Relaxed structures from a DFT study of gaseous Si(CH2tBu)F3; name: trifluoro(neopentyl)silane

They can include metastable forms and fragments. An ion may have rearranged or come apart. Learned potentials proposed many of the starting structures.

The neutral form of Si(CH2tBu)F3 (5 C, 3 F, 11 H and 1 Si atoms, singlet), relaxed in ωB97X-D3(BJ):
20
pbc="F F F"
Si 1.341 -1.923 -0.35
C 0.715 0.888 1.081
C -0.315 0.444 0.032
C -1.498 -0.246 0.729
C -0.831 1.676 -0.728
C 0.336 -0.522 -0.989
H 1.605 1.331 0.606
H 1.051 0.043 1.705
H 0.279 1.641 1.756
H -1.177 -1.136 1.292
H -1.981 0.445 1.438
H -2.258 -0.562 -0.004
H -1.553 1.386 -1.508
H -0.003 2.217 -1.215
H -1.335 2.376 -0.042
H -0.436 -0.945 -1.655
H 1.022 0.04 -1.649
F 2.768 -1.457 0.161
F 0.667 -2.718 0.847
F 1.601 -2.978 -1.507

The cation of Si(CH2tBu)F3 (5 C, 3 F, 11 H and 1 Si atoms, charge +1, doublet), relaxed in ωB97X-D3(BJ):
20
pbc="F F F"
Si 1.233 -1.365 -1.347
C 0.619 0.656 1.607
C -0.68 0.915 0.981
C -1.878 0.26 1.505
C -0.796 1.881 -0.113
C 1.394 -2.417 -2.799
H 1.479 0.933 0.984
H 0.694 -0.374 1.988
H 0.616 1.304 2.51
H -1.972 -0.628 0.841
H -1.766 -0.111 2.533
H -2.792 0.853 1.359
H -1.722 1.766 -0.692
H 0.101 1.921 -0.745
H -0.863 2.859 0.415
H 1.539 -3.498 -2.714
H 1.359 -2.012 -3.815
F 1.833 0.093 -1.545
F -0.284 -1.059 -0.911
F 1.885 -1.975 -0.043

The anion of Si(CH2tBu)F3 (5 C, 3 F, 11 H and 1 Si atoms, charge -1, doublet), relaxed in ωB97X-D3(BJ):
20
pbc="F F F"
Si -1.572 -1.828 -0.399
C 0.501 1.852 0.508
C 0.375 0.379 0.078
C 0.959 0.227 -1.335
C 1.184 -0.49 1.054
C -1.11 -0.04 0.092
H 1.556 2.184 0.508
H 0.097 1.998 1.525
H -0.064 2.508 -0.175
H 0.388 0.829 -2.062
H 2.014 0.555 -1.363
H 0.904 -0.82 -1.671
H 0.778 -0.413 2.077
H 1.134 -1.552 0.767
H 2.244 -0.177 1.076
H -1.516 0.118 1.109
H -1.675 0.625 -0.587
F -3.22 -1.855 -0.255
F -1.637 -1.566 -2.09
F -1.338 -2.532 1.144
